Relaxed structures: P-4m2 InGaP2(100) [zincblende (110)] on I4/mmm K2HgO2(001)

2 cells of InGaP2(100) on 3 of K2HgO2(001), with [010] along [010]; the film is strained by +1.3% and −3.2% in the plane and +0.2% along its normal. The learned potential PET-MAD placed the film on the substrate, for up to three pairs of terminations. DFT then relaxed up to 6 Å on each side of the interface, with the rest of the substrate held and the rest of the film rigid, and the same atoms of each slab alone.

The interface (12 Ga, 9 Hg, 12 In, 18 K, 18 O and 24 P atoms), relaxed in r2SCAN+rVV10:
93
Lattice="3.856 0 0 0 11.5679 0 0 0 57.6" pbc="T T F"
K 1.935 1.931 6.621
K 1.935 5.787 6.621
K 1.935 9.643 6.621
O 0.008 0.003 7.042
O 0.008 3.859 7.042
O 0.008 7.715 7.042
Hg 0.004 0.003 9.016
Hg 0.004 3.859 9.016
Hg 0.004 7.715 9.016
O 3.851 -0.001 10.987
O 3.851 3.855 10.987
O 3.851 7.711 10.987
K 1.928 1.928 11.372
K 1.928 5.784 11.372
K 1.928 9.64 11.372
K 0 0 13.612
K 0 3.856 13.612
K 0 7.712 13.612
O 1.928 1.928 14.003
O 1.928 5.784 14.003
O 1.928 9.64 14.003
Hg 1.928 1.928 15.989
Hg 1.928 5.784 15.989
Hg 1.928 9.64 15.989
O 1.928 1.928 17.975
O 1.928 5.784 17.975
O 1.928 9.64 17.975
K 0 0 18.366
K 0 3.856 18.366
K 0 7.712 18.366
K 1.928 1.928 20.606
K 1.928 5.784 20.606
K 1.928 9.64 20.606
O 0.001 0.004 20.976
O 0 3.856 21.006
O 0 7.708 21.011
Hg 3.847 0.028 22.944
Hg 3.847 3.845 22.977
Hg 3.847 7.692 22.982
O 3.837 0.033 24.905
O 3.837 3.837 24.941
O 3.838 7.693 24.948
K 1.911 9.662 25.288
K 1.91 1.924 25.414
K 1.911 5.76 25.433
P 1.886 4.068 28.539
P 1.885 9.861 28.589
Ga 3.814 3.015 29.289
Ga 3.813 8.787 29.302
In 1.887 5.478 30.692
In 1.887 11.286 30.711
P 3.815 1.326 30.888
P 3.814 7.087 30.886
P 1.886 4.004 32.788
P 1.886 9.786 32.789
Ga 3.814 2.647 32.869
Ga 3.814 8.425 32.863
P 3.814 1.331 34.829
In 1.885 5.507 34.829
P 3.814 7.115 34.829
In 1.885 11.291 34.829
Ga 3.813 2.623 36.825
P 1.886 3.967 36.827
Ga 3.813 8.407 36.825
P 1.886 9.751 36.827
P 3.814 1.331 38.823
In 1.885 5.507 38.823
P 3.814 7.115 38.823
In 1.885 11.291 38.823
Ga 3.813 2.623 40.82
P 1.886 3.967 40.821
Ga 3.813 8.407 40.82
P 1.886 9.751 40.821
P 3.814 1.331 42.818
In 1.885 5.507 42.818
P 3.814 7.115 42.818
In 1.885 11.291 42.818
Ga 3.813 2.623 44.814
P 1.886 3.967 44.815
Ga 3.813 8.407 44.814
P 1.886 9.751 44.815
P 3.817 1.355 46.82
In 1.889 5.523 46.783
P 3.817 7.139 46.82
In 1.889 11.307 46.783
P 1.893 3.987 48.816
P 1.893 9.771 48.816
Ga 3.821 2.631 48.858
Ga 3.821 8.414 48.858
In 1.888 0.129 50.387
In 1.888 5.913 50.387
P 3.817 1.538 50.977
P 3.817 7.322 50.977

The strained slab of P-4m2 InGaP2(100) [zincblende (110)] alone (12 Ga, 12 In and 24 P atoms), relaxed in r2SCAN+rVV10:
48
Lattice="3.856 0 0 0 11.5679 0 0 0 35.84" pbc="T T F"
P 1.881 4.082 6.702
P 1.881 9.866 6.702
Ga 3.809 3.016 7.44
Ga 3.809 8.799 7.441
In 1.881 5.499 8.839
In 1.881 11.283 8.839
P 3.809 1.318 9.036
P 3.809 7.102 9.037
P 1.88 4.012 10.933
P 1.88 9.796 10.933
Ga 3.808 2.652 11.012
Ga 3.808 8.436 11.012
P 3.807 1.341 12.973
In 1.878 5.517 12.973
P 3.807 7.125 12.973
In 1.878 11.301 12.973
Ga 3.805 2.633 14.969
P 1.878 3.977 14.97
Ga 3.805 8.417 14.969
P 1.878 9.761 14.97
P 3.807 1.341 16.967
In 1.878 5.517 16.967
P 3.807 7.125 16.967
In 1.878 11.301 16.967
Ga 3.805 2.633 18.963
P 1.878 3.977 18.965
Ga 3.805 8.417 18.963
P 1.878 9.761 18.965
P 3.807 1.341 20.961
In 1.878 5.517 20.961
P 3.807 7.125 20.961
In 1.878 11.301 20.961
Ga 3.805 2.633 22.958
P 1.878 3.977 22.959
Ga 3.805 8.417 22.958
P 1.878 9.761 22.959
In 1.881 5.533 24.926
In 1.881 11.317 24.926
P 3.81 1.365 24.964
P 3.81 7.149 24.964
Ga 3.814 2.64 27.002
P 1.886 3.997 26.959
Ga 3.814 8.424 27.002
P 1.886 9.781 26.959
In 1.88 0.139 28.531
In 1.88 5.923 28.531
P 3.81 1.548 29.121
P 3.81 7.332 29.121

The interface (12 Ga, 9 Hg, 12 In, 18 K, 18 O and 24 P atoms), relaxed in r2SCAN+rVV10:
93
Lattice="3.856 0 0 0 11.5679 0 0 0 57.6" pbc="T T F"
K 1.935 1.931 6.709
K 1.935 5.787 6.709
K 1.935 9.643 6.709
O 0.008 0.003 7.13
O 0.008 3.859 7.13
O 0.008 7.715 7.13
Hg 0.004 0.003 9.104
Hg 0.004 3.859 9.104
Hg 0.004 7.715 9.104
O 3.851 -0.001 11.075
O 3.851 3.855 11.075
O 3.851 7.711 11.075
K 1.928 1.928 11.46
K 1.928 5.784 11.46
K 1.928 9.64 11.46
K 0 0 13.7
K 0 3.856 13.7
K 0 7.712 13.7
O 1.928 1.928 14.091
O 1.928 5.784 14.091
O 1.928 9.64 14.091
Hg 1.928 1.928 16.077
Hg 1.928 5.784 16.077
Hg 1.928 9.64 16.077
O 1.928 1.928 18.063
O 1.928 5.784 18.063
O 1.928 9.64 18.063
K 0 0 18.454
K 0 3.856 18.454
K 0 7.712 18.454
K 1.928 1.928 20.694
K 1.928 5.784 20.694
K 1.928 9.64 20.694
O 0 3.856 21.053
O 0 7.716 21.073
O 0.001 11.561 21.175
Hg 0.004 3.892 23.019
Hg 0.004 7.707 23.043
Hg 0.005 11.534 23.149
O 0.007 3.901 24.984
O 0.008 7.694 25.009
O 0.007 11.541 25.131
K 1.934 1.976 25.312
K 1.936 5.791 25.39
K 1.935 9.579 25.509
P 1.966 7.681 28.448
P 1.967 1.942 28.499
In 0.039 0.474 28.902
In 0.037 6.258 29.002
P 0.039 10.146 30.548
Ga 1.967 2.992 30.603
P 0.039 4.358 30.61
Ga 1.967 8.778 30.553
In 0.04 0.107 32.596
P 1.968 1.723 32.621
In 0.04 5.917 32.625
P 1.968 7.53 32.603
Ga 1.967 3.022 34.606
P 0.04 4.365 34.607
Ga 1.967 8.805 34.606
P 0.04 10.149 34.607
In 0.039 0.122 36.604
P 1.968 1.73 36.604
In 0.039 5.906 36.604
P 1.968 7.513 36.604
Ga 1.967 3.022 38.6
P 0.04 4.365 38.602
Ga 1.967 8.805 38.6
P 0.04 10.149 38.602
In 0.039 0.122 40.598
P 1.968 1.73 40.598
In 0.039 5.906 40.598
P 1.968 7.513 40.598
Ga 1.967 3.022 42.595
P 0.04 4.365 42.596
Ga 1.967 8.805 42.595
P 0.04 10.149 42.596
In 0.039 0.122 44.592
P 1.968 1.73 44.593
In 0.039 5.906 44.592
P 1.968 7.513 44.593
Ga 1.971 3.046 46.55
P 0.044 4.403 46.624
Ga 1.971 8.83 46.55
P 0.044 10.187 46.624
P 1.975 1.712 48.523
P 1.975 7.496 48.523
In 0.048 0.112 48.714
In 0.048 5.896 48.714
Ga 1.97 3.39 50.13
Ga 1.97 9.174 50.13
P 0.043 4.467 50.847
P 0.043 10.251 50.847

The strained slab of P-4m2 InGaP2(100) [zincblende (110)] alone (12 Ga, 12 In and 24 P atoms), relaxed in r2SCAN+rVV10:
48
Lattice="3.856 0 0 0 11.5679 0 0 0 35.84" pbc="T T F"
P 1.968 1.93 6.721
P 1.969 7.714 6.721
In 0.041 0.515 7.298
In 0.042 6.3 7.298
Ga 1.97 3.007 8.83
Ga 1.97 8.791 8.831
P 0.042 4.37 8.872
P 0.042 10.154 8.871
In 0.041 0.128 10.901
P 1.969 1.743 10.877
In 0.041 5.911 10.901
P 1.969 7.526 10.877
Ga 1.967 3.016 12.881
P 0.04 4.36 12.883
Ga 1.967 8.8 12.881
P 0.04 10.144 12.883
In 0.04 0.117 14.879
P 1.969 1.724 14.879
In 0.04 5.901 14.879
P 1.969 7.508 14.879
Ga 1.967 3.016 16.876
P 0.04 4.36 16.877
Ga 1.967 8.8 16.876
P 0.04 10.144 16.877
In 0.04 0.117 18.873
P 1.969 1.724 18.874
In 0.04 5.901 18.873
P 1.969 7.508 18.874
Ga 1.967 3.016 20.87
P 0.04 4.36 20.871
Ga 1.967 8.8 20.87
P 0.04 10.144 20.871
In 0.04 0.117 22.868
P 1.969 1.724 22.868
In 0.04 5.901 22.868
P 1.969 7.508 22.868
Ga 1.972 3.041 24.826
Ga 1.972 8.825 24.826
P 0.044 4.398 24.899
P 0.044 10.182 24.899
P 1.976 1.707 26.798
P 1.976 7.491 26.798
In 0.049 0.107 26.989
In 0.049 5.891 26.989
Ga 1.97 3.385 28.406
Ga 1.97 9.169 28.406
P 0.044 4.462 29.122
P 0.044 10.246 29.122
